Relaxed point defects in Ca7TiN6 (Ibam)

Each is one defect in a periodic cell, named by the atoms that it adds and removes. Nearby atoms may have rearranged, and its site needn't be the most stable one. Unless it was free, the lattice is the bulk crystal's, which may come from another functional.

Ca in place of one N atom (Ca43N35Ti6, charge +5), relaxed in r2SCAN:
84
Lattice="0 11.4442 0 0 0 -12.7224 -9.4393 5.7221 -6.3612" pbc="T T T"
Ca -8.598 8.999 -17.41
Ca -6.916 14.538 -17.284
N -7.457 6.837 -16.902
N -8.323 12.755 -16.847
Ti -6.223 5.694 -15.913
Ca -6.196 11.415 -15.867
Ca -9.358 5.717 -15.826
Ti -9.363 11.433 -15.817
N -7.39 4.508 -14.951
N -5.014 6.95 -15.047
N -8.156 10.175 -15.036
N -4.163 12.534 -14.759
Ca -7.045 8.206 -14.309
Ca -4.004 8.98 -14.336
Ca -8.631 14.016 -14.279
Ca -5.427 14.623 -14.278
N -0.744 2.108 -12.726
N -3.794 3.997 -12.725
Ca -7.987 5.216 -12.721
Ca -1.661 5.214 -12.726
Ca -4.462 6.283 -12.727
N -8.736 7.521 -12.719
N -2.305 7.598 -12.725
Ca -0.862 9.4 -12.723
N -5.64 9.566 -12.721
Ca -7.776 10.854 -12.723
Ca -2.228 11.82 -12.728
Ca -5.14 11.895 -12.714
N -7.031 13.208 -12.73
Ca -8.631 14.014 -11.177
Ca -5.424 14.63 -11.167
Ca -7.043 8.208 -11.136
Ca -4.002 8.977 -11.111
Ca -2.354 2.77 -11.023
N -1.757 10.286 -10.786
N -4.171 12.543 -10.669
Ca -1.151 7.843 -10.612
N -7.393 4.503 -10.493
N -1.151 4.68 -10.455
N -5.015 6.947 -10.408
N -8.152 10.178 -10.408
Ca -9.36 5.72 -9.622
Ti -9.363 11.434 -9.629
Ca -6.196 11.413 -9.558
Ti -3.014 11.424 -9.637
Ti -6.225 5.696 -9.536
Ca -3.148 5.673 -9.402
N -1.905 1.202 -8.677
N -5.03 4.418 -8.666
N -4.218 10.237 -8.675
N -7.459 6.842 -8.55
N -8.332 12.752 -8.585
N -1.148 6.898 -8.487
Ca -6.92 14.537 -8.172
Ca -5.469 8.245 -7.979
Ca -8.602 8.998 -8.039
Ca -3.847 2.509 -7.922
Ca -0.729 3.132 -7.939
Ca -2.371 8.868 -7.828
N -2.445 3.833 -6.361
Ca -4.623 5.16 -6.365
Ca -1.783 6.136 -6.362
Ca -8.196 6.605 -6.364
N -3.841 7.478 -6.362
N -6.972 9.649 -6.366
N -0.674 9.702 -6.365
Ca -4.898 10.914 -6.358
Ca -7.742 11.96 -6.359
Ca -1.394 11.961 -6.363
N -5.669 13.287 -6.365
Ca -2.367 8.87 -4.896
Ca -3.844 2.509 -4.81
Ca -0.73 3.135 -4.78
Ca -5.466 8.245 -4.742
N -1.143 6.898 -4.241
N -5.028 4.413 -4.059
N -1.907 1.206 -4.046
N -4.22 10.24 -4.048
Ca -3.146 5.67 -3.33
Ti -3.013 11.424 -3.085
N -1.155 4.675 -2.279
Ca -1.155 7.846 -2.116
N -1.755 10.282 -1.945
Ca -2.36 2.771 -1.703

Ca in place of one N atom (Ca43N35Ti6, charge +2, atomic moments summing to 0.3 μB), loosely relaxed in r2SCAN:
84
Lattice="0 11.4442 0 0 0 -12.7224 -9.4393 5.7221 -6.3612" pbc="T T T"
Ca -8.624 8.89 -17.575
Ca -7.13 14.587 -17.425
N -7.473 6.914 -16.858
N -8.063 12.487 -16.564
Ti -6.301 5.704 -15.894
N -4.528 12.513 -15.146
N -5.104 6.921 -14.958
N -7.501 15.971 -14.925
Ca -6.622 11.611 -14.63
Ca -5.47 14.633 -14.382
Ca -7.076 8.229 -14.341
Ca -8.714 14.024 -14.251
Ca -3.986 8.883 -14.189
N -8.779 7.606 -12.754
Ca -1.404 10.899 -12.799
N -0.696 1.762 -12.745
N -3.848 3.84 -12.698
Ca -8.134 5.267 -12.703
Ca -4.584 6.155 -12.737
N -2.508 7.497 -12.657
N -5.746 9.784 -12.727
N -6.967 13.055 -12.74
Ca -1.802 5.194 -12.6
Ca -4.772 11.997 -12.567
Ca -7.895 10.834 -12.346
Ca -2.359 2.503 -11.158
Ca -7.117 8.169 -11.091
Ca -0.889 8.313 -11.081
Ca -4.014 8.873 -11.077
Ca -8.661 13.955 -11.097
Ca -5.543 14.639 -11.109
N -1.973 10.362 -10.622
N -5.157 6.862 -10.522
N -7.527 15.966 -10.497
N -4.366 12.738 -10.36
N -1.117 4.37 -10.302
N -8.254 10.058 -10.227
Ca -3.231 5.698 -9.569
Ca -6.337 11.412 -9.634
Ti -3.2 11.399 -9.588
Ti -6.321 5.678 -9.534
Ti -0.123 5.787 -9.472
Ca -0.052 11.445 -9.447
Ca -9.41 17.129 -9.402
N -1.336 7.085 -8.86
N -4.421 10.035 -8.939
N -8.247 12.721 -8.738
N -5.123 4.495 -8.605
N -7.467 6.85 -8.511
N -2.143 12.377 -8.326
Ca -4.018 2.514 -7.983
Ca -5.517 8.159 -7.99
Ca -8.624 8.881 -7.992
Ca -7.114 14.625 -7.961
Ca -0.946 2.995 -7.878
Ca -2.414 8.941 -7.912
Ca -4.828 10.975 -6.888
Ca -1.784 6.16 -6.47
Ca -7.889 12.012 -6.511
N -2.549 3.845 -6.351
N -3.867 7.478 -6.369
N -8.798 15.253 -6.359
Ca -4.605 5.178 -6.338
Ca -8.076 6.148 -6.307
N -0.658 9.555 -6.346
N -6.901 9.804 -6.329
N -5.749 13.176 -6.329
Ca -1.614 11.778 -6.093
N -3.656 10.815 -4.924
Ca -3.921 2.506 -4.801
Ca -0.792 3.184 -4.774
Ca -5.511 8.28 -4.789
Ca -2.328 8.824 -4.791
Ca -5.924 11.505 -4.489
N -1.143 6.726 -4.278
N -5.115 4.45 -4.062
N -1.77 1.394 -3.738
Ti -3.054 11.497 -3.256
Ca -3.141 5.707 -3.205
Ti -0.009 5.69 -3.134
N -2.065 10.078 -2.358
N -1.175 4.656 -2.032
Ca -2.294 2.58 -1.628
Ca -0.864 8.19 -1.579

Ca in place of one N atom (Ca43N35Ti6, charge +4, atomic moments summing to 0.3 μB), relaxed in r2SCAN:
84
Lattice="0 11.4442 0 0 0 -12.7224 -9.4393 5.7221 -6.3612" pbc="T T T"
Ca -8.592 8.978 -17.435
Ca -6.952 14.554 -17.361
N -7.452 6.879 -16.879
N -8.267 12.71 -16.808
Ca -9.366 5.727 -15.86
Ti -6.232 5.7 -15.913
Ca -6.213 11.424 -15.878
Ti -9.357 11.421 -15.813
N -5.008 6.936 -15.035
N -8.166 10.164 -15.014
N -7.408 4.527 -14.945
N -4.17 12.545 -14.753
Ca -7.045 8.196 -14.317
Ca -3.992 8.969 -14.343
Ca -8.624 14.016 -14.288
Ca -5.439 14.63 -14.292
N -0.732 2.057 -12.726
N -3.794 3.991 -12.724
Ca -8.004 5.222 -12.721
Ca -1.66 5.216 -12.725
Ca -4.454 6.282 -12.727
N -8.741 7.523 -12.72
N -2.278 7.588 -12.722
Ca -0.888 9.502 -12.725
N -5.627 9.561 -12.722
Ca -7.77 10.837 -12.723
Ca -2.279 11.834 -12.727
Ca -5.153 11.897 -12.714
N -7.043 13.206 -12.729
Ca -8.622 14.014 -11.164
Ca -5.435 14.636 -11.151
Ca -7.042 8.198 -11.129
Ca -3.989 8.966 -11.107
Ca -2.349 2.762 -11.023
N -1.8 10.295 -10.764
N -4.177 12.552 -10.678
Ca -1.08 7.857 -10.65
N -7.41 4.525 -10.501
N -1.143 4.668 -10.465
N -5.01 6.936 -10.417
N -8.162 10.166 -10.43
Ca -9.368 5.729 -9.591
Ti -9.356 11.421 -9.633
Ti -3.033 11.43 -9.633
Ti -6.233 5.702 -9.535
Ca -6.212 11.422 -9.548
Ca -3.143 5.678 -9.411
N -1.91 1.206 -8.675
N -5.042 4.423 -8.661
N -4.23 10.235 -8.675
N -7.455 6.882 -8.573
N -8.274 12.709 -8.629
N -1.148 6.91 -8.509
Ca -6.955 14.554 -8.089
Ca -5.476 8.252 -7.978
Ca -8.597 8.977 -8.013
Ca -3.862 2.51 -7.921
Ca -0.733 3.128 -7.938
Ca -2.367 8.871 -7.845
N -2.442 3.849 -6.36
Ca -4.618 5.167 -6.365
Ca -1.77 6.153 -6.362
Ca -8.16 6.492 -6.363
N -3.837 7.485 -6.362
N -6.959 9.661 -6.366
N -0.686 9.696 -6.364
Ca -4.882 10.915 -6.358
Ca -7.72 11.958 -6.36
Ca -1.399 11.96 -6.364
N -5.622 13.25 -6.366
Ca -2.364 8.873 -4.877
Ca -3.859 2.51 -4.81
Ca -0.732 3.13 -4.782
Ca -5.473 8.251 -4.744
N -1.145 6.909 -4.219
N -5.041 4.419 -4.065
N -1.913 1.209 -4.049
N -4.233 10.237 -4.047
Ca -3.142 5.674 -3.321
Ti -3.033 11.43 -3.09
N -1.147 4.664 -2.266
Ca -1.085 7.857 -2.078
N -1.798 10.29 -1.969
Ca -2.355 2.764 -1.701

Ca in place of one Ti atom (Ca43N36Ti5, charge -2), relaxed in r2SCAN:
84
Lattice="0 11.4442 0 0 0 -12.7224 -9.4393 5.7221 -6.3612" pbc="T T T"
Ca -8.681 9.071 -17.649
Ca -7.109 14.592 -17.369
N -8.288 12.493 -16.973
N -7.731 7.27 -16.748
Ca -6.294 5.723 -15.9
Ca -6.293 11.448 -15.902
N -4.847 7.273 -15.068
N -7.742 15.615 -15.074
N -8.287 10.395 -14.831
N -4.297 12.494 -14.83
Ca -7.109 8.304 -14.429
Ca -5.482 14.586 -14.431
Ca -3.903 9.074 -14.161
Ca -8.692 13.824 -14.155
N -0.754 1.845 -12.873
N -3.883 3.995 -12.782
Ca -8.079 5.082 -12.783
Ca -4.508 6.362 -12.788
N -8.703 7.449 -12.778
Ca -1.374 10.973 -12.814
Ca -1.768 5.246 -12.635
N -2.393 7.56 -12.567
N -5.603 9.685 -12.562
Ca -7.681 10.911 -12.607
Ca -4.906 11.98 -12.605
N -6.985 13.207 -12.565
Ca -2.361 2.514 -11.225
Ca -7.067 8.21 -11.157
Ca -5.519 14.682 -11.158
Ca -0.76 8.358 -11.005
Ca -3.926 8.906 -11.003
Ca -8.659 13.983 -10.999
N -1.991 10.389 -10.624
N -7.48 4.546 -10.503
N -5.107 6.901 -10.503
N -1.254 4.423 -10.373
N -8.253 10.133 -10.376
N -4.333 12.757 -10.377
Ca -0.002 0.001 -9.547
Ca -9.406 5.725 -9.549
Ti -6.293 5.723 -9.541
Ca -3.182 5.727 -9.546
Ti -0.053 5.722 -9.541
Ti -9.429 11.444 -9.544
Ca -6.292 11.443 -9.533
Ti -3.155 11.447 -9.546
N -1.255 7.019 -8.709
N -4.327 10.133 -8.707
N -8.258 12.758 -8.707
N -5.105 4.547 -8.582
N -7.482 6.901 -8.584
N -1.986 12.505 -8.472
Ca -3.929 2.538 -8.085
Ca -0.764 3.092 -8.079
Ca -8.662 8.906 -8.085
Ca -5.522 8.213 -7.928
Ca -2.364 8.931 -7.857
Ca -7.066 14.679 -7.926
N -2.394 3.877 -6.507
N -6.986 9.69 -6.53
Ca -4.905 10.907 -6.472
Ca -7.683 11.984 -6.477
N -5.6 13.2 -6.526
Ca -1.775 6.195 -6.447
Ca -4.512 5.084 -6.301
Ca -8.076 6.359 -6.299
N -3.885 7.451 -6.309
Ca -1.378 11.923 -6.281
N -8.704 15.437 -6.304
N -0.756 9.605 -6.211
Ca -3.9 2.38 -4.929
Ca -0.783 3.208 -4.865
Ca -5.475 8.299 -4.648
Ca -2.384 8.814 -4.644
N -1.159 6.778 -4.26
N -4.299 10.396 -4.248
N -1.893 1.301 -4.014
N -4.854 4.173 -4.018
Ca -3.146 5.72 -3.18
Ti -3.091 11.448 -3.18
N -1.89 10.148 -2.349
N -1.159 4.666 -2.107
Ca -2.388 2.636 -1.717
Ca -0.791 8.234 -1.497

Ca in place of one Ti atom (Ca43N36Ti5, charge -1, atomic moments summing to 0.7 μB), relaxed in r2SCAN:
84
Lattice="0 11.4442 0 0 0 -12.7224 -9.4393 5.7221 -6.3612" pbc="T T T"
Ca -8.684 9.076 -17.613
Ca -7.12 14.536 -17.388
N -8.304 12.478 -16.985
N -7.743 7.26 -16.716
Ca -6.293 5.721 -16.036
Ca -6.293 11.444 -15.894
N -4.897 7.254 -15.098
N -7.696 15.636 -15.102
N -8.297 10.385 -14.829
N -4.289 12.505 -14.828
Ca -7.101 8.31 -14.391
Ca -5.491 14.582 -14.395
Ca -3.905 9.049 -14.18
Ca -8.689 13.845 -14.177
N -0.724 1.851 -12.823
N -3.874 3.992 -12.773
Ca -8.053 5.098 -12.792
Ca -4.536 6.347 -12.794
N -8.714 7.454 -12.766
Ca -1.378 10.97 -12.799
Ca -1.774 5.256 -12.63
N -2.415 7.568 -12.604
N -5.618 9.667 -12.593
Ca -7.688 10.926 -12.615
Ca -4.9 11.965 -12.614
N -6.971 13.224 -12.598
Ca -2.359 2.513 -11.196
Ca -7.076 8.211 -11.144
Ca -5.51 14.679 -11.148
Ca -0.78 8.34 -11.016
Ca -3.937 8.906 -11.018
Ca -8.648 13.984 -11.016
N -1.994 10.373 -10.607
N -7.473 4.542 -10.511
N -5.11 6.904 -10.507
N -1.25 4.423 -10.37
N -8.252 10.143 -10.379
N -4.334 12.745 -10.383
Ca -9.402 5.715 -9.576
Ti -6.292 5.723 -9.552
Ca -3.183 5.73 -9.57
Ca -6.292 11.445 -9.556
Ti -0.059 5.721 -9.533
Ti -9.42 11.45 -9.537
Ti -3.167 11.439 -9.54
Ca -0.032 11.414 -9.529
N -1.259 7.017 -8.704
N -4.344 10.138 -8.698
N -8.244 12.753 -8.698
N -5.1 4.543 -8.597
N -7.489 6.903 -8.6
N -1.997 12.505 -8.467
Ca -3.94 2.53 -8.074
Ca -0.77 3.086 -8.06
Ca -8.652 8.914 -8.071
Ca -5.523 8.209 -7.93
Ca -2.37 8.931 -7.868
Ca -7.068 14.682 -7.932
N -2.421 3.87 -6.465
N -6.979 9.664 -6.481
Ca -4.905 10.928 -6.471
Ca -7.685 11.962 -6.477
N -5.61 13.226 -6.479
Ca -1.772 6.198 -6.434
Ca -8.078 6.351 -6.351
Ca -4.507 5.093 -6.35
N -3.895 7.445 -6.296
Ca -1.376 11.916 -6.275
N -8.692 15.447 -6.291
N -0.735 9.602 -6.244
Ca -3.899 2.371 -4.892
Ca -0.785 3.209 -4.838
Ca -5.462 8.353 -4.664
Ca -2.362 8.833 -4.654
N -4.28 10.411 -4.26
N -1.152 6.793 -4.246
N -1.894 1.302 -4.007
N -4.839 4.189 -3.998
Ca -3.115 5.753 -3.163
Ti -3.086 11.45 -3.17
N -1.888 10.152 -2.342
N -1.15 4.665 -2.1
Ca -2.381 2.639 -1.692
Ca -0.785 8.237 -1.511

Ti in place of one N atom (Ca42N35Ti7, charge +1, atomic moments summing to 1.1 μB), relaxed in r2SCAN:
84
Lattice="0 11.4442 0 0 0 -12.7224 -9.4393 5.7221 -6.3612" pbc="T T T"
Ca -8.573 7.73 -17.455
Ti -8.352 10.385 -17.432
Ca -7.105 14.786 -17.44
N -8.331 12.277 -16.823
Ca -6.028 11.585 -16.143
Ti -6.18 5.652 -15.961
N -5.212 7.087 -15.057
N -7.474 15.919 -15.021
N -4.289 12.589 -14.915
Ca -3.937 8.954 -14.251
Ca -5.395 14.638 -14.323
Ca -7.077 8.323 -14.197
Ca -8.61 13.991 -14.175
N -0.639 1.573 -12.821
N -2.493 7.531 -12.769
N -3.735 3.962 -12.653
Ca -7.965 5.216 -12.661
Ca -4.526 6.262 -12.747
N -8.767 7.481 -12.672
N -5.631 9.693 -12.672
Ca -1.415 10.811 -12.669
Ca -7.7 11.056 -12.676
Ca -4.853 11.982 -12.721
Ca -1.67 5.237 -12.622
N -6.905 13.313 -12.62
Ca -2.289 2.526 -11.196
Ca -5.477 14.659 -11.159
Ca -0.893 8.223 -11.09
Ca -8.635 13.976 -11.053
Ca -7.129 8.299 -11.028
Ca -3.997 8.903 -11.031
N -5.111 6.862 -10.554
N -8.285 10.289 -10.551
N -4.279 12.769 -10.458
N -1.998 10.285 -10.398
N -7.504 15.937 -10.379
N -0.968 4.366 -10.191
Ca -6.321 11.482 -9.805
Ti -6.343 5.788 -9.557
Ti -9.41 11.456 -9.553
Ca -3.292 5.695 -9.485
Ti -3.275 11.448 -9.483
Ti -0.245 5.844 -9.205
N -1.482 7.156 -8.893
Ca -0.253 11.159 -8.946
N -7.523 7.098 -8.752
N -4.577 10.157 -8.769
N -8.137 12.715 -8.821
N -5.247 4.767 -8.366
N -2.274 12.403 -8.185
Ca -7.029 14.643 -8.117
Ca -0.876 2.98 -7.938
Ca -5.491 8.157 -7.923
Ca -2.468 8.992 -7.903
Ca -3.988 2.672 -7.825
Ca -8.671 8.963 -7.782
Ca -8.011 5.824 -6.807
Ca -7.768 12.429 -6.552
Ca -4.955 11.058 -6.518
N -2.519 3.897 -6.362
N -0.611 9.694 -6.444
N -8.749 15.01 -6.423
Ca -1.8 6.176 -6.333
N -3.79 7.631 -6.335
N -5.645 13.361 -6.237
Ca -4.694 5.364 -6.089
Ca -1.464 11.919 -6.088
N -7.109 9.819 -6.008
N -6.759 6.272 -4.967
Ca -0.763 3.26 -4.804
Ca -2.312 8.901 -4.795
Ca -3.857 2.567 -4.724
Ca -5.409 8.354 -4.698
N -4.122 10.482 -4.391
N -1.21 6.908 -4.1
N -1.855 1.366 -3.906
N -4.842 4.38 -3.698
Ca -0.001 0.09 -3.191
Ti -3.041 11.483 -3.164
Ca -3.064 5.773 -2.963
N -1.915 10.199 -2.276
N -1.096 4.599 -2.105
Ca -2.276 2.546 -1.669
Ca -0.818 8.225 -1.672

Ti in place of one N atom (Ca42N35Ti7, charge +3), loosely relaxed in r2SCAN:
84
Lattice="0 11.4442 0 0 0 -12.7224 -9.4393 5.7221 -6.3612" pbc="T T T"
Ca -8.711 8.8 -17.624
Ca -7.075 14.53 -17.411
N -7.507 6.946 -16.82
N -7.799 12.599 -16.1
Ti -6.309 5.723 -15.888
N -4.6 12.726 -15.138
N -5.09 6.953 -14.999
N -7.472 4.643 -14.79
Ti -6.47 12.127 -14.716
Ca -7.195 8.133 -14.551
N -6.292 10.28 -14.625
Ca -5.417 3.398 -14.311
Ca -8.724 14.099 -14.266
Ca -4.135 8.991 -14.21
N -6.889 12.93 -12.983
N -8.756 7.715 -12.773
N -0.707 1.726 -12.741
Ca -4.568 6.239 -12.718
Ca -1.449 10.846 -12.685
N -3.795 3.904 -12.617
Ca -8.163 5.338 -12.62
Ca -1.762 5.264 -12.554
N -2.521 7.542 -12.643
Ca -7.778 10.569 -12.642
Ca -4.694 12.019 -12.572
Ca -2.352 2.506 -11.12
Ca -0.826 8.299 -11.105
Ca -8.623 13.903 -11.124
Ca -5.45 14.711 -11.007
Ca -7.2 8.056 -10.933
Ca -3.812 8.722 -10.865
N -5.146 6.812 -10.459
N -7.53 15.937 -10.469
N -8.252 10.077 -10.361
N -1.878 10.302 -10.436
N -4.341 12.73 -10.383
N -1.03 4.241 -10.069
Ca -6.302 11.359 -9.712
Ti -6.328 5.648 -9.485
Ca -3.195 5.635 -9.487
Ti -0.065 5.828 -9.486
Ti -9.42 11.409 -9.547
Ti -3.194 11.38 -9.539
Ca -0.071 11.458 -9.329
N -1.311 7.098 -8.911
N -4.411 10.036 -8.868
N -8.195 12.702 -8.816
N -5.135 4.443 -8.589
N -7.478 6.856 -8.492
N -2.209 12.35 -8.224
Ca -8.629 8.877 -7.977
Ca -7.134 14.595 -7.959
Ca -4.064 2.47 -7.909
Ca -1.04 2.996 -7.858
Ca -5.497 8.146 -7.945
Ca -2.374 8.953 -7.897
Ca -4.821 10.994 -6.823
Ca -7.871 11.986 -6.615
Ca -1.755 6.157 -6.44
N -8.8 15.217 -6.362
N -2.589 3.85 -6.295
Ca -4.6 5.149 -6.316
Ca -8.081 6.097 -6.276
N -3.852 7.45 -6.344
N -0.655 9.571 -6.294
N -5.789 13.144 -6.278
N -6.905 9.771 -6.219
Ca -1.657 11.762 -6.013
Ca -0.817 3.185 -4.777
Ca -5.449 8.212 -4.767
N -3.739 10.751 -4.798
Ca -3.999 2.471 -4.727
Ca -2.328 8.827 -4.747
Ca -6.05 11.219 -4.407
N -1.163 6.783 -4.228
N -5.15 4.467 -4.049
N -1.808 1.361 -3.717
Ca -3.126 5.74 -3.199
Ti -3.12 11.524 -3.184
Ca -0.02 11.376 -2.929
N -2.141 10.141 -2.261
N -1.113 4.675 -2.003
Ca -2.281 2.612 -1.588
Ca -0.934 8.174 -1.603

Ti in place of one N atom (Ca42N35Ti7, charge +5), loosely relaxed in r2SCAN:
84
Lattice="0 11.4442 0 0 0 -12.7224 -9.4393 5.7221 -6.3612" pbc="T T T"
Ca -8.699 8.902 -17.379
N -8.411 12.454 -17.413
N -7.564 6.977 -16.681
Ti -6.318 5.761 -15.874
Ca -6.308 11.51 -15.918
N -4.429 12.743 -15.076
N -8.257 10.366 -15.022
N -7.495 15.913 -15.012
N -5.05 6.949 -14.904
Ca -4.204 9.158 -14.446
Ca -7.125 8.276 -14.34
Ca -5.484 14.705 -14.311
Ca -8.652 14.052 -14.208
N -0.738 1.923 -12.737
N -3.808 3.906 -12.732
Ca -1.628 4.83 -12.728
Ca -7.862 5.233 -12.699
Ca -4.293 6.26 -12.739
N -1.7 7.253 -12.681
N -8.654 7.527 -12.727
N -5.601 9.806 -12.68
Ca -7.682 10.987 -12.741
Ca -1.405 11.083 -12.712
Ca -4.872 12.106 -12.73
N -6.971 13.309 -12.697
Ca -8.673 14.046 -11.206
Ca -2.408 2.506 -11.09
Ca -7.101 8.295 -11.125
Ca -5.476 14.715 -11.136
Ca -4.138 9.106 -11.007
Ca -1.038 8.395 -10.67
N -5.07 6.919 -10.578
N -2.043 10.401 -10.559
N -8.283 10.372 -10.445
N -4.396 12.761 -10.382
N -7.512 15.881 -10.373
N -1.304 4.406 -10.258
Ca -6.289 11.487 -9.673
Ti -0.07 5.706 -9.639
Ti -6.319 5.758 -9.569
Ca -3.185 5.741 -9.46
Ti -3.214 11.528 -9.497
Ca -0.014 0.05 -9.393
N -7.553 6.972 -8.747
N -1.129 7.046 -8.718
N -4.445 10.286 -8.622
N -5.165 4.621 -8.53
N -2.056 12.596 -8.419
Ca -8.708 8.89 -8.069
Ca -6.937 14.549 -8.06
Ca -3.861 2.693 -7.954
Ca -0.814 3.239 -7.959
N -8.453 12.478 -8.037
Ca -5.507 8.293 -7.942
Ca -2.399 8.932 -7.891
N -2.396 4.077 -6.352
Ca -4.508 5.323 -6.372
Ca -1.637 6.311 -6.361
Ca -7.91 6.673 -6.352
N -3.74 7.59 -6.37
N -7.084 9.111 -6.363
N -0.678 9.641 -6.356
Ca -4.173 11.236 -6.377
Ca -6.955 11.383 -6.422
Ti -9.256 12.943 -6.35
N -5.448 13.257 -6.357
Ca -1.179 11.985 -6.336
Ca -3.84 2.698 -4.775
Ca -0.793 3.245 -4.761
Ca -5.496 8.295 -4.788
Ca -2.407 8.927 -4.828
Ca -6.898 14.528 -4.721
N -5.175 4.621 -4.204
N -2.022 12.626 -4.232
N -4.426 10.297 -4.139
N -1.152 7.043 -4.002
Ca -0.019 0.036 -3.255
Ca -3.191 5.737 -3.306
Ti -3.218 11.528 -3.223
Ti -0.081 5.711 -3.088
N -1.311 4.418 -2.459
N -2.086 10.389 -2.127
Ca -1.129 8.352 -2.016
Ca -2.41 2.499 -1.661

Ti in place of one N atom (Ca42N35Ti7, charge +7), relaxed in r2SCAN:
84
Lattice="0 11.4442 0 0 0 -12.7224 -9.4393 5.7221 -6.3612" pbc="T T T"
N -8.883 12.873 -17.512
Ca -8.62 8.927 -17.353
Ca -7.005 14.581 -17.254
N -7.458 6.905 -16.797
Ti -6.241 5.726 -15.888
Ca -9.381 5.715 -15.845
Ca -6.101 11.379 -15.735
N -8.176 10.361 -15.163
N -4.96 6.95 -14.976
N -7.427 15.897 -15.034
N -4.249 12.63 -14.946
Ca -4.128 9.12 -14.377
Ca -7.079 8.293 -14.318
Ca -5.419 14.665 -14.304
Ca -8.666 14.069 -14.227
N -2.013 7.462 -12.761
N -5.651 9.775 -12.77
N -6.96 13.299 -12.751
N -0.663 1.974 -12.719
N -3.755 3.938 -12.733
Ca -1.578 5.015 -12.727
Ca -7.917 5.271 -12.747
Ca -4.349 6.249 -12.716
N -8.683 7.607 -12.712
Ti -0.202 7.868 -12.725
Ca -7.728 10.998 -12.698
Ca -1.558 11.236 -12.738
Ca -4.921 12.082 -12.701
Ca -8.639 14.08 -11.247
Ca -5.427 14.67 -11.165
Ca -2.345 2.581 -11.077
Ca -7.098 8.281 -11.1
Ca -4.208 9.189 -11.052
N -1.861 10.29 -10.608
N -7.395 4.487 -10.471
N -4.915 6.978 -10.452
Ca -1.678 8.024 -10.492
N -4.295 12.645 -10.449
N -1.249 4.538 -10.341
N -8.128 10.374 -10.271
Ca -9.37 5.737 -9.677
Ti -6.231 5.745 -9.572
Ti -0.037 5.775 -9.639
Ti -3.045 11.474 -9.56
Ca -6.124 11.445 -9.507
Ca -3.176 5.592 -9.299
N -7.467 6.948 -8.717
N -4.253 10.226 -8.655
N -1.908 1.227 -8.617
N -5.158 4.512 -8.538
N -1.104 6.923 -8.535
Ca -8.616 8.945 -8.093
Ca -6.978 14.567 -8.149
Ca -0.772 3.242 -7.977
Ca -5.421 8.24 -7.993
Ca -3.884 2.529 -7.935
N -8.839 12.852 -7.924
Ca -2.341 8.934 -7.82
N -2.462 3.943 -6.375
Ca -1.718 6.208 -6.363
Ca -7.913 6.743 -6.39
N -3.764 7.556 -6.356
N -6.948 9.393 -6.365
N -0.627 9.728 -6.366
Ca -1.301 12.043 -6.38
N -5.634 13.169 -6.394
Ca -4.572 5.222 -6.342
Ca -4.715 10.854 -6.338
Ca -7.452 11.681 -6.316
Ca -2.339 8.932 -4.915
Ca -3.895 2.515 -4.814
Ca -0.788 3.244 -4.753
Ca -5.433 8.241 -4.725
N -1.931 1.225 -4.152
N -1.068 6.917 -4.206
N -5.131 4.473 -4.145
N -4.256 10.204 -4.02
Ca -3.173 5.587 -3.365
Ti -3.029 11.475 -3.162
Ti -0.012 5.769 -3.088
N -1.223 4.527 -2.393
Ca -1.568 8.067 -2.28
N -1.801 10.305 -2.154
Ca -2.34 2.586 -1.641

Ti in place of one N atom (Ca42N35Ti7, charge -1), loosely relaxed in r2SCAN:
84
Lattice="0 11.4442 0 0 0 -12.7224 -9.4393 5.7221 -6.3612" pbc="T T T"
Ca -8.468 8.528 -17.704
Ca -7.156 14.719 -17.445
N -8.246 12.615 -16.572
Ca -5.93 11.704 -16.335
Ti -6.162 5.676 -15.944
Ti -8.627 10.572 -15.636
N -7.519 4.562 -15.044
N -5.152 7.067 -15.023
N -4.21 12.479 -14.826
Ca -8.538 13.97 -14.299
Ca -5.388 14.561 -14.344
Ca -3.953 8.978 -14.191
Ca -7.062 8.243 -14.115
N -2.475 7.512 -12.918
Ca -1.416 11.011 -12.936
N -0.62 1.753 -12.815
Ca -4.508 6.22 -12.767
N -3.75 3.896 -12.699
Ca -7.989 5.122 -12.712
N -6.891 13.292 -12.685
Ca -1.716 5.212 -12.6
N -8.768 7.358 -12.565
Ca -7.609 10.984 -12.55
Ca -4.825 11.907 -12.609
N -5.582 9.606 -12.495
Ca -0.95 8.522 -11.323
Ca -2.245 2.472 -11.157
Ca -5.503 14.643 -11.172
Ca -8.634 13.92 -11.109
Ca -7.06 8.2 -11.003
Ca -3.892 8.755 -10.89
N -2.067 10.575 -10.749
N -5.155 6.681 -10.581
N -0.861 4.362 -10.437
N -8.242 10.175 -10.408
N -7.512 15.823 -10.384
N -4.401 12.828 -10.263
Ca -9.4 5.746 -9.72
Ti -0.608 6.252 -9.658
Ca -6.318 11.372 -9.553
Ti -6.388 5.668 -9.525
Ti -9.41 11.406 -9.498
Ca -0.099 11.42 -9.467
Ti -3.244 11.47 -9.532
Ca -3.442 5.64 -9.361
N -1.977 7.458 -9.422
N -7.544 7.007 -8.79
N -4.399 10.089 -8.778
N -8.197 12.584 -8.601
N -5.322 4.678 -8.272
N -2.105 12.417 -8.325
Ca -8.631 8.935 -8.03
Ca -4.045 2.602 -7.867
Ca -0.908 3.013 -7.88
Ca -7.092 14.522 -7.948
Ca -5.528 8.174 -7.84
Ca -2.44 8.974 -7.833
Ca -8.037 5.997 -6.685
Ca -4.903 10.984 -6.584
N -2.556 3.877 -6.39
N -6.943 9.685 -6.426
N -8.8 15.225 -6.438
Ca -1.762 6.115 -6.313
N -3.753 7.554 -6.312
N -0.602 9.544 -6.334
Ca -7.79 11.93 -6.313
Ca -1.428 11.828 -6.183
N -5.696 13.227 -6.166
Ca -4.72 5.368 -6.058
Ca -3.827 2.578 -4.782
Ca -0.708 3.202 -4.834
N -6.796 6.427 -4.849
Ca -5.412 8.401 -4.66
Ca -2.302 8.84 -4.739
N -4.049 10.51 -4.492
N -1.163 6.837 -4.112
N -1.85 1.376 -3.953
N -4.855 4.355 -3.72
Ti -2.997 11.465 -3.216
Ca -3.059 5.787 -2.937
N -1.864 10.141 -2.429
N -1.124 4.598 -2.073
Ca -2.279 2.576 -1.667
Ca -0.772 8.212 -1.707
